Relaxed structures from a DFT study of RhCl(CO)2 adsorbed on Rh(111) precovered with 6.0 NH per nm²

They can include metastable forms and reference structures, such as a clean host or a free molecule. Learned potentials proposed many of the starting structures, and made any amorphous part.

A slab (C2ClH6N6O2Rh65), relaxed in rev-vdW-DF2 with the first 32 atoms held:
82
Lattice="10.7803 0 0 -5.3901 9.336 0 0 0 25" pbc="T T F"
Rh 0 1.556 6
Rh 2.695 1.556 6
Rh 5.39 1.556 6
Rh 8.085 1.556 6
Rh -1.347 3.89 6
Rh 1.347 3.89 6
Rh 4.043 3.89 6
Rh 6.738 3.89 6
Rh -2.695 6.224 6
Rh 0 6.224 6
Rh 2.695 6.224 6
Rh 5.39 6.224 6
Rh -4.043 8.558 6
Rh -1.348 8.558 6
Rh 1.348 8.558 6
Rh 4.043 8.558 6
Rh 1.347 0.778 8.2
Rh 4.043 0.778 8.2
Rh 6.738 0.778 8.2
Rh 9.433 0.778 8.2
Rh 0 3.112 8.2
Rh 2.695 3.112 8.2
Rh 5.39 3.112 8.2
Rh 8.085 3.112 8.2
Rh -1.347 5.446 8.2
Rh 1.347 5.446 8.2
Rh 4.043 5.446 8.2
Rh 6.738 5.446 8.2
Rh -2.695 7.78 8.2
Rh 0 7.78 8.2
Rh 2.695 7.78 8.2
Rh 5.39 7.78 8.2
Rh 5.387 -0.001 10.348
Rh 8.082 0.013 10.385
Rh 1.344 2.33 10.383
Rh 4.037 2.331 10.35
Rh 6.729 2.329 10.435
Rh 9.425 2.326 10.364
Rh -0.005 4.666 10.353
Rh 2.703 4.668 10.368
Rh 5.407 4.661 10.399
Rh 8.079 4.672 10.363
Rh -4.046 7.012 10.378
Rh -1.354 7.002 10.365
Rh 1.343 7.006 10.394
Rh 4.036 6.998 10.353
Rh -2.685 9.331 10.395
Rh 5.382 9.327 10.356
Rh -1.357 3.848 12.472
Rh 4.052 3.884 12.538
Rh 1.349 8.607 12.537
Rh -0.004 1.565 12.608
Rh 1.308 3.929 12.567
Rh -2.752 6.214 12.57
Rh 5.388 6.243 12.603
Rh 4.016 8.544 12.589
Rh -4.058 8.586 12.602
Rh 8.127 1.534 12.73
Rh 2.653 1.57 12.746
Rh 5.374 1.581 12.717
Rh 6.726 3.946 12.723
Rh -0.027 6.177 12.699
Rh 2.688 6.215 12.757
Rh -1.334 8.507 12.766
N 1.247 0.746 13.885
N 4.005 2.479 13.872
N 1.318 5.363 13.906
N -1.475 6.868 13.877
N 4.107 7.054 13.871
N 0.112 9.312 13.863
C 8.144 1.389 14.7
C 6.65 3.948 14.691
Rh 8.532 3.323 14.772
H 1.182 0.728 14.91
H 4.064 2.577 14.896
H 1.189 5.26 14.925
H -1.478 6.735 14.902
H 4.158 7.107 14.897
H 0.219 9.281 14.887
O 7.972 0.616 15.584
O 5.907 4.127 15.598
Cl -0.991 4.576 16.246

A slab (C2ClH6N6O2Rh65), relaxed in rev-vdW-DF2 with the first 32 atoms held:
82
Lattice="10.7803 0 0 -5.3901 9.336 0 0 0 25" pbc="T T F"
Rh 0 1.556 6
Rh 2.695 1.556 6
Rh 5.39 1.556 6
Rh 8.085 1.556 6
Rh -1.347 3.89 6
Rh 1.347 3.89 6
Rh 4.043 3.89 6
Rh 6.738 3.89 6
Rh -2.695 6.224 6
Rh 0 6.224 6
Rh 2.695 6.224 6
Rh 5.39 6.224 6
Rh -4.043 8.558 6
Rh -1.348 8.558 6
Rh 1.348 8.558 6
Rh 4.043 8.558 6
Rh 1.347 0.778 8.2
Rh 4.043 0.778 8.2
Rh 6.738 0.778 8.2
Rh 9.433 0.778 8.2
Rh 0 3.112 8.2
Rh 2.695 3.112 8.2
Rh 5.39 3.112 8.2
Rh 8.085 3.112 8.2
Rh -1.347 5.446 8.2
Rh 1.347 5.446 8.2
Rh 4.043 5.446 8.2
Rh 6.738 5.446 8.2
Rh -2.695 7.78 8.2
Rh 0 7.78 8.2
Rh 2.695 7.78 8.2
Rh 5.39 7.78 8.2
Rh 6.73 2.331 10.342
Rh 5.389 9.331 10.33
Rh -1.349 2.338 10.375
Rh 1.36 2.32 10.384
Rh 4.034 2.334 10.363
Rh -2.697 4.685 10.374
Rh -0.002 4.669 10.364
Rh 2.68 4.669 10.366
Rh 5.379 4.673 10.374
Rh -4.04 7.003 10.355
Rh -1.332 7.014 10.432
Rh 1.349 6.998 10.367
Rh 4.046 7.004 10.395
Rh -2.7 9.33 10.43
Rh -0.005 9.327 10.371
Rh 2.693 9.329 10.372
Rh 0.006 1.553 12.549
Rh 5.354 1.577 12.493
Rh -2.716 6.261 12.548
Rh 8.029 1.552 12.595
Rh 6.733 3.834 12.577
Rh 1.291 3.875 12.572
Rh 4.027 3.89 12.575
Rh 1.356 8.611 12.577
Rh 4.012 8.624 12.587
Rh 2.67 1.628 12.695
Rh -1.405 3.879 12.734
Rh 0.005 6.231 12.729
Rh 2.729 6.248 12.73
Rh 5.403 6.168 12.732
Rh -4.067 8.566 12.747
Rh -1.347 8.58 12.767
N 10.676 0.103 13.841
N 7.976 3.044 13.877
N 0.013 4.601 13.881
N 4.044 5.33 13.907
N -3.96 6.932 13.887
N 1.366 7.149 13.868
C 2.561 1.711 14.66
C -1.398 8.48 14.732
Rh 4.434 1.07 14.784
H 10.658 0.179 14.867
H 7.793 3.004 14.892
H 0.088 4.569 14.907
H 4.076 5.215 14.929
H -3.856 6.917 14.912
H 1.345 7.187 14.896
O 1.812 1.948 15.548
O -1.578 7.721 15.627
Cl 5.544 2.538 16.156

A slab (C2ClH6N6O2Rh65), relaxed in rev-vdW-DF2 with the first 32 atoms held:
82
Lattice="10.7803 0 0 -5.3901 9.336 0 0 0 25" pbc="T T F"
Rh 0 1.556 6
Rh 2.695 1.556 6
Rh 5.39 1.556 6
Rh 8.085 1.556 6
Rh -1.347 3.89 6
Rh 1.347 3.89 6
Rh 4.043 3.89 6
Rh 6.738 3.89 6
Rh -2.695 6.224 6
Rh 0 6.224 6
Rh 2.695 6.224 6
Rh 5.39 6.224 6
Rh -4.043 8.558 6
Rh -1.348 8.558 6
Rh 1.348 8.558 6
Rh 4.043 8.558 6
Rh 1.347 0.778 8.2
Rh 4.043 0.778 8.2
Rh 6.738 0.778 8.2
Rh 9.433 0.778 8.2
Rh 0 3.112 8.2
Rh 2.695 3.112 8.2
Rh 5.39 3.112 8.2
Rh 8.085 3.112 8.2
Rh -1.347 5.446 8.2
Rh 1.347 5.446 8.2
Rh 4.043 5.446 8.2
Rh 6.738 5.446 8.2
Rh -2.695 7.78 8.2
Rh 0 7.78 8.2
Rh 2.695 7.78 8.2
Rh 5.39 7.78 8.2
Rh 5.391 0.001 10.344
Rh 4.05 2.327 10.341
Rh 8.102 0.008 10.441
Rh 1.339 2.328 10.37
Rh 6.747 2.331 10.399
Rh 9.424 2.33 10.368
Rh -0.005 4.659 10.368
Rh 2.695 4.677 10.367
Rh 5.393 4.657 10.39
Rh 8.076 4.666 10.375
Rh -1.359 7.004 10.38
Rh 1.341 7.018 10.366
Rh 4.039 7.002 10.365
Rh 6.724 6.996 10.367
Rh -2.694 9.326 10.399
Rh 5.392 9.329 10.364
Rh 2.686 1.605 12.537
Rh -1.381 3.904 12.505
Rh -0.026 1.58 12.566
Rh 5.389 1.555 12.594
Rh 4.041 3.849 12.603
Rh -2.72 6.22 12.58
Rh -0.019 6.17 12.552
Rh 5.326 6.195 12.571
Rh 1.309 8.595 12.566
Rh 6.662 3.935 12.695
Rh 2.631 6.254 12.721
Rh -1.344 8.534 12.736
Rh -4.013 8.578 12.73
Rh 4.047 8.56 12.732
Rh 8.085 1.581 12.756
Rh 1.313 3.868 12.762
N 0.016 0.14 13.874
N 5.447 0.053 13.857
N 2.758 3.04 13.867
N 1.216 5.5 13.895
N 4.061 6.929 13.881
N -2.688 7.669 13.906
C 8.049 1.48 14.72
C 6.491 3.959 14.654
Rh 8.402 3.422 14.778
H 5.574 0.09 14.879
H -0.012 0.185 14.902
H 2.827 3.036 14.893
H 1.064 5.504 14.915
H 4.123 6.903 14.908
H -2.66 7.568 14.93
O 5.728 4.141 15.542
O 7.906 0.708 15.611
Cl -1.24 4.852 16.167

A slab (C2ClH6N6O2Rh65), relaxed in rev-vdW-DF2 with the first 32 atoms held:
82
Lattice="10.7803 0 0 -5.3901 9.336 0 0 0 25" pbc="T T F"
Rh 0 1.556 6
Rh 2.695 1.556 6
Rh 5.39 1.556 6
Rh 8.085 1.556 6
Rh -1.347 3.89 6
Rh 1.347 3.89 6
Rh 4.043 3.89 6
Rh 6.738 3.89 6
Rh -2.695 6.224 6
Rh 0 6.224 6
Rh 2.695 6.224 6
Rh 5.39 6.224 6
Rh -4.043 8.558 6
Rh -1.348 8.558 6
Rh 1.348 8.558 6
Rh 4.043 8.558 6
Rh 1.347 0.778 8.2
Rh 4.043 0.778 8.2
Rh 6.738 0.778 8.2
Rh 9.433 0.778 8.2
Rh 0 3.112 8.2
Rh 2.695 3.112 8.2
Rh 5.39 3.112 8.2
Rh 8.085 3.112 8.2
Rh -1.347 5.446 8.2
Rh 1.347 5.446 8.2
Rh 4.043 5.446 8.2
Rh 6.738 5.446 8.2
Rh -2.695 7.78 8.2
Rh 0 7.78 8.2
Rh 2.695 7.78 8.2
Rh 5.39 7.78 8.2
Rh 2.703 0.005 10.345
Rh 1.349 2.342 10.34
Rh -0.005 4.678 10.334
Rh 4.071 2.321 10.424
Rh 6.737 2.335 10.361
Rh 9.428 2.341 10.36
Rh -2.7 4.677 10.372
Rh 2.688 4.667 10.366
Rh 5.382 4.663 10.353
Rh -1.344 6.995 10.396
Rh 1.342 6.992 10.358
Rh 4.046 7.006 10.412
Rh 6.725 7.007 10.399
Rh -0.001 9.329 10.383
Rh 2.685 9.324 10.386
Rh 5.385 9.328 10.386
Rh 8.086 1.604 12.499
Rh -0.042 1.56 12.554
Rh 2.654 1.637 12.609
Rh -1.376 3.855 12.577
Rh 1.296 3.892 12.582
Rh 3.96 3.875 12.62
Rh 6.742 3.859 12.577
Rh -1.353 8.586 12.576
Rh 1.324 8.628 12.599
Rh 4.03 8.603 12.633
Rh 5.326 1.601 12.738
Rh -2.709 6.241 12.699
Rh -0.025 6.211 12.72
Rh 2.667 6.269 12.657
Rh 5.36 6.202 12.76
Rh -4.061 8.6 12.752
N -0.065 4.551 13.844
N 1.327 7.118 13.848
N 1.285 0.937 13.85
N 6.764 5.32 13.867
N 3.932 5.38 13.883
N -2.605 7.841 13.868
C 5.095 1.367 14.675
Rh 7.047 0.854 14.758
H 1.258 0.969 14.877
H -0.05 4.49 14.87
H 6.78 5.267 14.894
H 3.915 5.383 14.912
H 1.397 7.134 14.875
H -2.578 7.876 14.896
Cl 3.71 8.875 15.043
O 4.279 1.423 15.534
C 7.44 2.287 15.875
O 7.685 3.285 16.413

A slab (C2ClH6N6O2Rh65), relaxed in rev-vdW-DF2 with the first 32 atoms held:
82
Lattice="10.7803 0 0 -5.3901 9.336 0 0 0 25" pbc="T T F"
Rh 0 1.556 6
Rh 2.695 1.556 6
Rh 5.39 1.556 6
Rh 8.085 1.556 6
Rh -1.347 3.89 6
Rh 1.347 3.89 6
Rh 4.043 3.89 6
Rh 6.738 3.89 6
Rh -2.695 6.224 6
Rh 0 6.224 6
Rh 2.695 6.224 6
Rh 5.39 6.224 6
Rh -4.043 8.558 6
Rh -1.348 8.558 6
Rh 1.348 8.558 6
Rh 4.043 8.558 6
Rh 1.347 0.778 8.2
Rh 4.043 0.778 8.2
Rh 6.738 0.778 8.2
Rh 9.433 0.778 8.2
Rh 0 3.112 8.2
Rh 2.695 3.112 8.2
Rh 5.39 3.112 8.2
Rh 8.085 3.112 8.2
Rh -1.347 5.446 8.2
Rh 1.347 5.446 8.2
Rh 4.043 5.446 8.2
Rh 6.738 5.446 8.2
Rh -2.695 7.78 8.2
Rh 0 7.78 8.2
Rh 2.695 7.78 8.2
Rh 5.39 7.78 8.2
Rh 4.035 2.329 10.35
Rh -2.694 4.67 10.348
Rh 8.084 0.021 10.389
Rh 1.347 2.328 10.363
Rh 6.731 2.328 10.429
Rh 9.432 2.33 10.356
Rh 5.414 4.649 10.393
Rh 0.001 4.667 10.374
Rh 2.694 4.657 10.367
Rh -1.353 7.007 10.363
Rh 1.339 7.007 10.364
Rh 4.031 6.993 10.375
Rh 6.733 7.008 10.359
Rh -5.388 9.333 10.361
Rh -0.008 9.334 10.353
Rh 2.708 0.006 10.462
Rh -1.392 3.868 12.45
Rh -0.034 1.55 12.574
Rh 4.062 3.932 12.556
Rh -2.718 6.198 12.573
Rh 2.654 6.213 12.616
Rh 5.341 6.219 12.614
Rh -4.101 8.53 12.606
Rh 4.012 8.526 12.613
Rh 1.377 8.568 12.552
Rh 8.117 1.515 12.726
Rh 5.387 1.568 12.666
Rh 1.314 3.889 12.703
Rh 6.716 3.945 12.717
Rh -0.022 6.19 12.699
Rh 2.647 1.538 12.783
Rh -1.382 8.525 12.773
N 4.06 2.468 13.835
N 0.11 9.307 13.834
N 1.176 2.302 13.893
N 1.379 5.468 13.898
N -1.463 6.877 13.887
N 5.352 7.762 13.859
C 8.109 1.414 14.696
Rh 8.502 3.353 14.744
C 6.626 3.99 14.687
H 1.077 2.354 14.918
H 4.11 2.558 14.86
H 1.314 5.439 14.926
H -1.467 6.751 14.911
H 5.333 7.753 14.887
H 0.213 9.309 14.859
O 7.912 0.673 15.6
O 5.889 4.191 15.593
Cl -0.756 4.298 16.2

A slab (C2ClH6N6O2Rh65), relaxed in rev-vdW-DF2 with the first 32 atoms held:
82
Lattice="10.7803 0 0 -5.3901 9.336 0 0 0 25" pbc="T T F"
Rh 0 1.556 6
Rh 2.695 1.556 6
Rh 5.39 1.556 6
Rh 8.085 1.556 6
Rh -1.347 3.89 6
Rh 1.347 3.89 6
Rh 4.043 3.89 6
Rh 6.738 3.89 6
Rh -2.695 6.224 6
Rh 0 6.224 6
Rh 2.695 6.224 6
Rh 5.39 6.224 6
Rh -4.043 8.558 6
Rh -1.348 8.558 6
Rh 1.348 8.558 6
Rh 4.043 8.558 6
Rh 1.347 0.778 8.2
Rh 4.043 0.778 8.2
Rh 6.738 0.778 8.2
Rh 9.433 0.778 8.2
Rh 0 3.112 8.2
Rh 2.695 3.112 8.2
Rh 5.39 3.112 8.2
Rh 8.085 3.112 8.2
Rh -1.347 5.446 8.2
Rh 1.347 5.446 8.2
Rh 4.043 5.446 8.2
Rh 6.738 5.446 8.2
Rh -2.695 7.78 8.2
Rh 0 7.78 8.2
Rh 2.695 7.78 8.2
Rh 5.39 7.78 8.2
Rh -0.002 0.003 10.338
Rh 2.692 0.007 10.367
Rh 8.089 0.005 10.377
Rh -1.335 2.327 10.367
Rh 1.364 2.34 10.392
Rh 4.042 2.349 10.38
Rh 6.731 2.337 10.366
Rh 0.008 4.665 10.359
Rh 2.701 4.662 10.435
Rh 5.373 4.657 10.374
Rh 8.083 4.664 10.368
Rh -1.345 6.991 10.36
Rh 1.359 6.988 10.369
Rh 4.036 6.996 10.395
Rh 6.729 7 10.352
Rh 0.003 9.334 10.359
Rh 5.437 6.213 12.533
Rh -2.692 6.323 12.502
Rh 0.045 1.518 12.566
Rh 5.373 1.488 12.593
Rh 2.726 1.576 12.626
Rh 8.038 1.572 12.576
Rh 1.318 3.86 12.619
Rh -0.043 6.25 12.595
Rh -4.048 8.529 12.606
Rh -1.341 8.516 12.613
Rh 1.358 8.556 12.58
Rh -1.37 3.863 12.651
Rh 6.758 3.873 12.696
Rh 2.676 6.257 12.741
Rh 4.049 8.582 12.729
Rh 4.035 3.907 13.008
N 4.039 0.705 13.825
N -0.048 4.742 13.841
N 0.095 0.045 13.861
N 8.1 3.032 13.889
N 5.563 4.851 13.9
N 2.632 7.864 13.891
H 0.167 0.113 14.885
H 4.07 0.777 14.851
H 8.124 3.007 14.917
C 3.619 3.407 14.906
H -0.218 4.624 14.863
Rh 2.216 4.776 14.943
H 5.664 4.948 14.919
H 2.563 7.932 14.913
O 4.147 2.771 15.754
C 3.076 5.824 16.196
Cl 0.795 3.685 16.543
O 3.692 6.463 16.939

A slab (C2ClH6N6O2Rh65, net moment 0.3 μB), relaxed in rev-vdW-DF2 with the first 32 atoms held:
82
Lattice="10.7803 0 0 -5.3901 9.336 0 0 0 27.5" pbc="T T F"
Rh 0 1.556 6
Rh 2.695 1.556 6
Rh 5.39 1.556 6
Rh 8.085 1.556 6
Rh -1.347 3.89 6
Rh 1.347 3.89 6
Rh 4.043 3.89 6
Rh 6.738 3.89 6
Rh -2.695 6.224 6
Rh 0 6.224 6
Rh 2.695 6.224 6
Rh 5.39 6.224 6
Rh -4.043 8.558 6
Rh -1.348 8.558 6
Rh 1.348 8.558 6
Rh 4.043 8.558 6
Rh 1.347 0.778 8.2
Rh 4.043 0.778 8.2
Rh 6.738 0.778 8.2
Rh 9.433 0.778 8.2
Rh 0 3.112 8.2
Rh 2.695 3.112 8.2
Rh 5.39 3.112 8.2
Rh 8.085 3.112 8.2
Rh -1.347 5.446 8.2
Rh 1.347 5.446 8.2
Rh 4.043 5.446 8.2
Rh 6.738 5.446 8.2
Rh -2.695 7.78 8.2
Rh 0 7.78 8.2
Rh 2.695 7.78 8.2
Rh 5.39 7.78 8.2
Rh -0.003 0.004 10.348
Rh 6.737 2.333 10.344
Rh 0.004 4.668 10.332
Rh 5.389 0.001 10.397
Rh 8.078 0.011 10.37
Rh -1.331 2.33 10.395
Rh 1.352 2.328 10.398
Rh 4.043 2.332 10.385
Rh -2.682 4.666 10.383
Rh 2.691 4.671 10.376
Rh 5.394 4.659 10.354
Rh -1.348 6.998 10.385
Rh 1.349 6.992 10.382
Rh 4.045 7.01 10.372
Rh 6.732 7.004 10.368
Rh -2.698 9.332 10.366
Rh -2.734 6.269 12.534
Rh 0.022 1.548 12.591
Rh 2.731 1.592 12.614
Rh 8.062 1.608 12.578
Rh -1.338 3.896 12.598
Rh 1.338 3.877 12.622
Rh 4.01 3.928 12.581
Rh 6.776 3.914 12.609
Rh -0.035 6.243 12.625
Rh 5.449 6.176 12.628
Rh -4.062 8.522 12.617
Rh -1.359 8.537 12.625
Rh 1.349 8.515 12.586
Rh 5.4 1.558 12.748
Rh 4.031 8.603 12.699
Rh 2.729 6.238 12.76
N 0.068 0.043 13.849
N -0.016 4.677 13.824
N 3.987 0.731 13.879
N 6.815 2.411 13.867
N 4.15 5.381 13.881
N 2.634 7.871 13.897
H 0.049 0.017 14.882
H 3.933 0.709 14.904
H 6.909 2.482 14.888
H -0.041 4.657 14.851
H 4.181 5.385 14.91
H 2.681 7.909 14.927
O 6.978 4.39 16.415
Cl 4.242 8.351 16.779
C 6.357 5.267 16.851
Rh 5.4 6.585 17.668
C 5.838 5.767 19.254
O 6.139 5.23 20.232

A slab (H6N6Rh64), relaxed in rev-vdW-DF2 with the first 32 atoms held:
76
Lattice="10.7803 0 0 -5.3901 9.336 0 0 0 25" pbc="T T F"
Rh 0 1.556 6
Rh 2.695 1.556 6
Rh 5.39 1.556 6
Rh 8.085 1.556 6
Rh -1.347 3.89 6
Rh 1.347 3.89 6
Rh 4.043 3.89 6
Rh 6.738 3.89 6
Rh -2.695 6.224 6
Rh 0 6.224 6
Rh 2.695 6.224 6
Rh 5.39 6.224 6
Rh -4.043 8.558 6
Rh -1.348 8.558 6
Rh 1.348 8.558 6
Rh 4.043 8.558 6
Rh 1.347 0.778 8.2
Rh 4.043 0.778 8.2
Rh 6.738 0.778 8.2
Rh 9.433 0.778 8.2
Rh 0 3.112 8.2
Rh 2.695 3.112 8.2
Rh 5.39 3.112 8.2
Rh 8.085 3.112 8.2
Rh -1.347 5.446 8.2
Rh 1.347 5.446 8.2
Rh 4.043 5.446 8.2
Rh 6.738 5.446 8.2
Rh -2.695 7.78 8.2
Rh 0 7.78 8.2
Rh 2.695 7.78 8.2
Rh 5.39 7.78 8.2
Rh 0.011 4.675 10.349
Rh 1.352 2.336 10.387
Rh 4.035 2.33 10.355
Rh 6.72 2.325 10.395
Rh 9.434 2.328 10.358
Rh -2.696 4.678 10.354
Rh 2.702 4.668 10.376
Rh 5.388 4.676 10.371
Rh -4.04 7.015 10.388
Rh -1.344 7.006 10.371
Rh 1.344 7.005 10.404
Rh 4.038 7 10.356
Rh -2.682 9.334 10.392
Rh -0.006 9.335 10.351
Rh 2.694 9.326 10.358
Rh 5.392 9.327 10.358
Rh 8.129 1.568 12.529
Rh -1.39 3.834 12.514
Rh 4.076 3.895 12.547
Rh 6.768 3.925 12.538
Rh -0.032 1.584 12.615
Rh 1.3 3.926 12.582
Rh -2.75 6.191 12.586
Rh 5.41 6.228 12.61
Rh -4.051 8.596 12.598
Rh 1.366 8.625 12.552
Rh 4.011 8.578 12.604
Rh 2.67 1.583 12.743
Rh 5.422 1.613 12.74
Rh -0.028 6.186 12.73
Rh 2.7 6.225 12.732
Rh -1.324 8.524 12.757
N 1.246 0.768 13.873
N 4.031 2.489 13.884
N 1.348 5.374 13.91
N -1.489 6.893 13.888
N 4.124 7.062 13.856
N 0.126 9.334 13.874
H 1.182 0.744 14.896
H 4.052 2.543 14.91
H 1.335 5.311 14.935
H -1.531 6.874 14.915
H 4.173 7.107 14.88
H 0.173 9.301 14.9
